Relaxed crystal structures

RhI3 (C2/m), relaxed in r2SCAN+D4:
{"group": "C2/m", "cell": {"a": 6.823, "b": 11.815, "c": 6.9, "beta": 107.7}, "sites": [["Rh", "4g", 0, 0.1666, 0], ["I", "4i", 0.2165, 0, 0.2314], ["I", "8j", 0.2468, 0.3232, 0.2286]]}
